Relaxed structures: Fm-3m BaO(100) on Immm CsO(011)

8 cells of BaO(100) on 6 of CsO(011), with [01-1] along [3-11]; the film is strained by +3.8% and +0.0% in the plane and −1.0% along its normal. The learned potential PET-MAD placed the film on the substrate, for up to three pairs of terminations. DFT then relaxed up to 6 Å on each side of the interface, with the rest of the substrate held and the rest of the film rigid, and the same atoms of each slab alone.

The interface (56 Ba, 48 Cs and 104 O atoms), relaxed in r2SCAN+rVV10:
208
Lattice="-6.4211 4.9187 0 -6.4211 -14.7561 0 0 0 50.4" pbc="T T F"
Cs -6.438 -13.177 6.791
Cs -8.578 -8.258 6.791
Cs -4.298 -8.258 6.791
Cs -6.438 -3.34 6.791
Cs -2.157 -3.34 6.791
Cs -4.298 1.579 6.791
O -10.722 -10.103 7.515
O -6.441 -10.103 7.515
O -8.581 -5.184 7.515
O -4.301 -5.184 7.515
O -6.441 -0.266 7.515
O -2.16 -0.266 7.515
O -10.72 -9.093 8.63
O -6.44 -9.093 8.63
O -8.58 -4.174 8.63
O -4.299 -4.174 8.63
O -6.44 0.745 8.63
O -2.159 0.745 8.63
Cs -8.574 -10.999 9.273
Cs -10.715 -6.08 9.273
Cs -6.434 -6.08 9.273
Cs -8.574 -1.161 9.273
Cs -4.294 -1.161 9.273
Cs -6.434 3.757 9.273
Cs -10.702 -8.94 11.736
Cs -6.421 -8.94 11.736
Cs -8.561 -4.021 11.736
Cs -4.281 -4.021 11.736
Cs -6.421 0.898 11.736
Cs -2.14 0.898 11.736
O -8.561 -10.846 12.371
O -10.702 -5.927 12.371
O -6.421 -5.927 12.371
O -8.561 -1.008 12.371
O -4.281 -1.008 12.371
O -6.421 3.91 12.371
O -8.561 -9.868 13.518
O -10.702 -4.949 13.518
O -6.421 -4.949 13.518
O -8.561 -0.03 13.518
O -4.281 -0.03 13.518
O -6.421 4.888 13.518
Cs -6.421 -11.774 14.153
Cs -8.561 -6.855 14.153
Cs -4.281 -6.855 14.153
Cs -6.421 -1.937 14.153
Cs -2.14 -1.937 14.153
Cs -4.281 2.982 14.153
Cs -6.421 -14.634 16.593
Cs -8.561 -9.716 16.593
Cs -4.281 -9.716 16.593
Cs -6.421 -4.797 16.593
Cs -2.14 -4.797 16.593
Cs -4.281 0.122 16.593
O -6.421 -11.622 17.228
O -8.561 -6.703 17.228
O -4.281 -6.703 17.228
O -6.421 -1.784 17.228
O -2.14 -1.784 17.228
O -4.281 3.134 17.228
O -10.702 -10.644 18.375
O -6.421 -10.644 18.375
O -8.561 -5.725 18.375
O -4.281 -5.725 18.375
O -6.421 -0.807 18.375
O -2.14 -0.807 18.375
Cs -8.561 -12.55 19.01
Cs -10.702 -7.631 19.01
Cs -6.421 -7.631 19.01
Cs -8.561 -2.713 19.01
Cs -4.281 -2.713 19.01
Cs -6.421 2.206 19.01
Cs -8.562 -5.602 21.426
Cs -6.39 -10.583 21.451
Cs -10.671 -10.54 21.496
Cs -4.282 -5.5 21.469
Cs -2.123 -0.672 21.522
Cs -6.41 -0.612 21.515
O -10.657 -7.578 22.103
O -6.419 -7.468 22.092
O -8.565 -2.532 22.102
O -8.511 -12.49 22.169
O -4.302 -2.562 22.231
O -6.399 2.333 22.297
O -8.493 -11.415 23.208
O -10.652 -6.535 23.174
O -6.419 -6.443 23.183
O -8.591 -1.507 23.193
O -4.317 -1.527 23.312
O -6.382 3.391 23.355
Cs -4.284 -8.389 23.732
Cs -8.451 -8.408 23.859
Cs -6.537 -3.441 23.904
Cs -6.338 -13.358 23.954
Cs -2.183 -3.382 23.989
Cs -4.23 1.466 23.97
Ba -5.858 2.93 27.138
Ba -6.675 -11.151 27.185
Ba -7.349 -5.739 27.165
Ba -4.878 -2.624 27.19
Ba -8.145 -0.284 27.21
Ba -2.596 0.477 27.242
O -6.318 -13.994 27.313
Ba -9.925 -8.723 27.267
O -7.2 -8.479 27.324
Ba -4.149 -8.182 27.317
O -7.933 -2.994 27.338
O -2.262 -2.377 27.323
O -5.503 0.137 27.324
O -9.571 -11.603 27.357
O -10.403 -5.989 27.389
O -4.72 -5.37 27.357
O -6.664 -11.212 29.838
O -7.413 -5.718 29.837
O -4.997 -2.618 29.837
O -8.204 -0.209 29.834
O -2.611 0.44 29.834
O -5.853 2.926 29.846
Ba -6.255 -13.977 29.903
Ba -9.47 -11.522 29.898
O -9.869 -8.76 29.853
Ba -7.042 -8.457 29.907
O -4.219 -8.157 29.873
Ba -10.236 -6.001 29.921
Ba -4.584 -5.388 29.908
Ba -7.75 -2.97 29.908
Ba -2.171 -2.343 29.897
Ba -5.403 0.155 29.892
O -6.231 -14.003 32.645
O -9.441 -11.544 32.645
Ba -6.632 -11.236 32.645
Ba -9.842 -8.777 32.645
O -7.033 -8.469 32.645
Ba -4.224 -8.162 32.645
O -10.244 -6.01 32.645
Ba -7.434 -5.703 32.645
O -4.625 -5.395 32.645
O -7.836 -2.936 32.645
Ba -5.027 -2.628 32.645
O -2.217 -2.321 32.645
Ba -8.237 -0.169 32.645
O -5.428 0.138 32.645
Ba -2.619 0.446 32.645
Ba -5.829 2.905 32.645
Ba -6.231 -14.003 35.376
Ba -9.441 -11.544 35.376
O -6.632 -11.236 35.376
O -9.842 -8.777 35.376
Ba -7.033 -8.469 35.376
O -4.224 -8.162 35.376
Ba -10.244 -6.01 35.376
O -7.434 -5.703 35.376
Ba -4.625 -5.395 35.376
Ba -7.836 -2.936 35.376
O -5.027 -2.628 35.376
Ba -2.217 -2.321 35.376
O -8.237 -0.169 35.376
Ba -5.428 0.138 35.376
O -2.619 0.446 35.376
O -5.829 2.905 35.376
O -6.231 -14.003 38.107
O -9.441 -11.544 38.107
Ba -6.632 -11.236 38.107
Ba -9.842 -8.777 38.107
O -7.033 -8.469 38.107
Ba -4.224 -8.162 38.107
O -10.244 -6.01 38.107
Ba -7.434 -5.703 38.107
O -4.625 -5.395 38.107
O -7.836 -2.936 38.107
Ba -5.027 -2.628 38.107
O -2.217 -2.321 38.107
Ba -8.237 -0.169 38.107
O -5.428 0.138 38.107
Ba -2.619 0.446 38.107
Ba -5.829 2.905 38.107
Ba -6.225 -13.998 40.855
Ba -9.435 -11.539 40.855
O -6.645 -11.24 40.913
O -9.856 -8.781 40.913
Ba -7.028 -8.465 40.855
O -4.237 -8.166 40.913
Ba -10.238 -6.005 40.855
O -7.448 -5.706 40.913
Ba -4.62 -5.391 40.855
Ba -7.83 -2.931 40.855
O -5.04 -2.632 40.913
Ba -2.212 -2.316 40.855
O -8.25 -0.173 40.913
Ba -5.422 0.143 40.855
O -2.632 0.442 40.913
O -5.842 2.901 40.913
O -6.235 -14.022 43.419
O -9.445 -11.563 43.419
O -7.038 -8.489 43.419
O -10.248 -6.029 43.419
O -4.63 -5.414 43.419
O -7.84 -2.955 43.419
O -2.222 -2.34 43.419
O -5.432 0.119 43.419
Ba -6.633 -11.238 43.54
Ba -9.843 -8.779 43.54
Ba -4.225 -8.164 43.54
Ba -7.435 -5.705 43.54
Ba -5.027 -2.631 43.54
Ba -8.238 -0.171 43.54
Ba -2.62 0.443 43.54
Ba -5.83 2.903 43.54

The strained slab of Fm-3m BaO(100) alone (56 Ba and 56 O atoms), relaxed in r2SCAN+rVV10:
112
Lattice="-6.4211 4.9187 0 -6.4211 -14.7561 0 0 0 30.24" pbc="T T F"
Ba -6.647 -11.227 6.971
Ba -9.856 -8.769 6.97
Ba -4.239 -8.152 6.971
Ba -7.45 -5.694 6.97
Ba -5.043 -2.619 6.971
Ba -8.252 -0.162 6.97
Ba -2.637 0.455 6.968
Ba -5.847 2.916 6.969
O -6.116 -14.028 7.092
O -9.328 -11.569 7.092
O -6.919 -8.497 7.092
O -10.127 -6.035 7.092
O -4.512 -5.422 7.092
O -7.721 -2.96 7.091
O -2.102 -2.344 7.091
O -5.313 0.112 7.091
O -6.626 -11.23 9.582
O -9.836 -8.769 9.583
O -4.216 -8.155 9.583
O -7.429 -5.696 9.583
O -5.021 -2.622 9.582
O -8.232 -0.162 9.582
O -2.615 0.453 9.582
O -5.824 2.911 9.583
Ba -6.239 -13.993 9.652
Ba -9.451 -11.537 9.652
Ba -7.043 -8.46 9.653
Ba -10.251 -6.003 9.653
Ba -4.634 -5.385 9.653
Ba -7.847 -2.927 9.654
Ba -2.225 -2.311 9.652
Ba -5.436 0.148 9.653
O -6.224 -13.992 12.397
O -9.434 -11.533 12.397
Ba -6.625 -11.225 12.397
Ba -9.836 -8.766 12.397
O -7.026 -8.458 12.397
Ba -4.217 -8.151 12.397
O -10.237 -5.999 12.397
Ba -7.428 -5.692 12.397
O -4.619 -5.384 12.397
O -7.829 -2.925 12.397
Ba -5.02 -2.618 12.397
O -2.211 -2.31 12.397
Ba -8.23 -0.158 12.397
O -5.421 0.149 12.397
Ba -2.612 0.457 12.397
Ba -5.822 2.916 12.397
Ba -6.224 -13.992 15.128
Ba -9.434 -11.533 15.128
O -6.625 -11.225 15.128
O -9.836 -8.766 15.128
Ba -7.026 -8.458 15.128
O -4.217 -8.151 15.128
Ba -10.237 -5.999 15.128
O -7.428 -5.692 15.128
Ba -4.619 -5.384 15.128
Ba -7.829 -2.925 15.128
O -5.02 -2.618 15.128
Ba -2.211 -2.31 15.128
O -8.23 -0.158 15.128
Ba -5.421 0.149 15.128
O -2.612 0.457 15.128
O -5.822 2.916 15.128
O -6.224 -13.992 17.859
O -9.434 -11.533 17.859
Ba -6.625 -11.225 17.859
Ba -9.836 -8.766 17.859
O -7.026 -8.458 17.859
Ba -4.217 -8.151 17.859
O -10.237 -5.999 17.859
Ba -7.428 -5.692 17.859
O -4.619 -5.384 17.859
O -7.829 -2.925 17.859
Ba -5.02 -2.618 17.859
O -2.211 -2.31 17.859
Ba -8.23 -0.158 17.859
O -5.421 0.149 17.859
Ba -2.612 0.457 17.859
Ba -5.822 2.916 17.859
Ba -6.218 -13.987 20.607
Ba -9.429 -11.528 20.607
Ba -7.021 -8.454 20.607
Ba -10.231 -5.994 20.607
Ba -4.613 -5.38 20.607
Ba -7.823 -2.92 20.607
Ba -2.205 -2.305 20.607
Ba -5.416 0.154 20.607
O -6.638 -11.229 20.665
O -9.849 -8.77 20.665
O -4.231 -8.155 20.665
O -7.441 -5.695 20.665
O -5.033 -2.621 20.665
O -8.244 -0.162 20.665
O -2.625 0.453 20.665
O -5.836 2.912 20.665
O -6.228 -14.011 23.17
O -9.439 -11.552 23.17
O -7.031 -8.477 23.17
O -10.241 -6.018 23.17
O -4.623 -5.403 23.17
O -7.834 -2.944 23.17
O -2.215 -2.329 23.17
O -5.426 0.13 23.17
Ba -6.626 -11.227 23.292
Ba -9.837 -8.768 23.292
Ba -4.218 -8.153 23.292
Ba -7.429 -5.694 23.292
Ba -5.021 -2.62 23.292
Ba -8.231 -0.16 23.292
Ba -2.613 0.454 23.292
Ba -5.823 2.914 23.292
